Relaxed structures: Ba2MgF6

In Ba2MgF6, a fraction x of the Ba atoms was replaced by Pb. Every composition used one cell of 18 atoms with 4 of these sites, and the atoms and the lattice relaxed.

Ba3PbMg2F12 (Amm2), relaxed in PBEsol (Quantum ESPRESSO):
{"group": "Amm2", "cell": {"a": 5.639, "b": 5.637, "c": 16.441}, "sites": [["Ba", "2a", 0, 0, 0.3566], ["Ba", "2b", 0.5, 0, 0.1487], ["Ba", "2b", 0.5, 0, 0.8567], ["F", "2a", 0, 0, 0.117], ["F", "2a", 0, 0, 0.8799], ["F", "2b", 0.5, 0, 0.3793], ["F", "2b", 0.5, 0, 0.6169], ["F", "8f", 0.2445, 0.2451, 0.7509], ["F", "8f", 0.255, 0.2451, 0.9923], ["Mg", "2a", 0, 0, 0.9998], ["Mg", "2b", 0.5, 0, 0.4996], ["Pb", "2a", 0, 0, 0.6726]]}

Ba3PbMg2F12 (Amm2), relaxed in r2SCAN (VASP):
{"group": "Amm2", "cell": {"a": 5.638, "b": 5.637, "c": 16.404}, "sites": [["Ba", "2a", 0, 0, 0.6438], ["Ba", "2b", 0.5, 0, 0.144], ["Ba", "2b", 0.5, 0, 0.8529], ["F", "2a", 0, 0, 0.1191], ["F", "2a", 0, 0, 0.8832], ["F", "2b", 0.5, 0, 0.3832], ["F", "2b", 0.5, 0, 0.6197], ["F", "8f", 0.2441, 0.2448, 0.2497], ["F", "8f", 0.255, 0.2452, 0.0063], ["Mg", "2a", 0, 0, 0.9999], ["Mg", "2b", 0.5, 0, 0.5001], ["Pb", "2a", 0, 0, 0.33]]}

BaPbMgF6 (Cmcm), unstable to distortion according to a learned potential, relaxed in PBEsol (Quantum ESPRESSO):
{"group": "Cmcm", "cell": {"a": 5.594, "b": 16.272, "c": 5.587}, "sites": [["Ba", "4c", 0, 0.1104, 0.25], ["F", "4c", 0, 0.1292, 0.75], ["F", "4c", 0, 0.3701, 0.75], ["F", "8d", 0.25, 0.25, 0], ["F", "8e", 0.241, 0.5, 0], ["Mg", "4c", 0, 0.2498, 0.75], ["Pb", "4c", 0, 0.4151, 0.25]]}

BaPbMgF6 (Cmcm), unstable to distortion according to a learned potential, relaxed in r2SCAN (VASP):
{"group": "Cmcm", "cell": {"a": 5.596, "b": 16.269, "c": 5.588}, "sites": [["Ba", "4c", 0, 0.1103, 0.25], ["F", "4c", 0, 0.13, 0.75], ["F", "4c", 0, 0.3694, 0.75], ["F", "8d", 0.25, 0.25, 0], ["F", "8e", 0.2405, 0.5, 0], ["Mg", "4c", 0, 0.2499, 0.75], ["Pb", "4c", 0, 0.4138, 0.25]]}

BaPb3Mg2F12 (Amm2), unstable to distortion according to a learned potential, relaxed in PBEsol (Quantum ESPRESSO):
{"group": "Amm2", "cell": {"a": 5.542, "b": 5.54, "c": 16.185}, "sites": [["Ba", "2a", 0, 0, 0.3644], ["F", "2a", 0, 0, 0.1221], ["F", "2a", 0, 0, 0.8771], ["F", "2b", 0.5, 0, 0.377], ["F", "2b", 0.5, 0, 0.6211], ["F", "8f", 0.2456, 0.2458, 0.4949], ["F", "8f", 0.2548, 0.2453, 0.7489], ["Mg", "2a", 0, 0, 0.0011], ["Mg", "2b", 0.5, 0, 0.5008], ["Pb", "2a", 0, 0, 0.6599], ["Pb", "2b", 0.5, 0, 0.1605], ["Pb", "2b", 0.5, 0, 0.841]]}

BaPb3Mg2F12 (Amm2), unstable to distortion according to a learned potential, relaxed in r2SCAN (VASP):
{"group": "Amm2", "cell": {"a": 5.546, "b": 5.545, "c": 16.153}, "sites": [["Ba", "2a", 0, 0, 0.6365], ["F", "2a", 0, 0, 0.1218], ["F", "2a", 0, 0, 0.8785], ["F", "2b", 0.5, 0, 0.3793], ["F", "2b", 0.5, 0, 0.6219], ["F", "8f", 0.2458, 0.246, 0.5038], ["F", "8f", 0.2549, 0.2454, 0.2515], ["Mg", "2a", 0, 0, 0.9989], ["Mg", "2b", 0.5, 0, 0.4992], ["Pb", "2a", 0, 0, 0.3421], ["Pb", "2b", 0.5, 0, 0.1591], ["Pb", "2b", 0.5, 0, 0.8417]]}

Pb2MgF6 (Fmmm), relaxed in HSE06 (VASP):
{"group": "Fmmm", "cell": {"a": 5.532, "b": 5.533, "c": 16.129}, "sites": [["F", "8e", 0.25, 0.25, 0], ["F", "8f", 0.25, 0.25, 0.25], ["F", "8i", 0, 0, 0.1225], ["Mg", "4a", 0, 0, 0], ["Pb", "8i", 0, 0, 0.3454]]}

Pb2MgF6 (started in Fmmm), relaxed in PBEsol (Quantum ESPRESSO):
{"group": "I4/mmm", "cell": {"a": 3.889, "c": 15.884}, "sites": [["F", "4c", 0, 0.5, 0], ["F", "4d", 0, 0.5, 0.25], ["F", "4e", 0, 0, 0.1244], ["Mg", "2a", 0, 0, 0], ["Pb", "4e", 0, 0, 0.3461]]}

Pb2MgF6 (started in Fmmm), relaxed in r2SCAN (VASP):
{"group": "I4/mmm", "cell": {"a": 3.892, "c": 15.902}, "sites": [["F", "4c", 0, 0.5, 0], ["F", "4d", 0, 0.5, 0.25], ["F", "4e", 0, 0, 0.1234], ["Mg", "2a", 0, 0, 0], ["Pb", "4e", 0, 0, 0.3466]]}
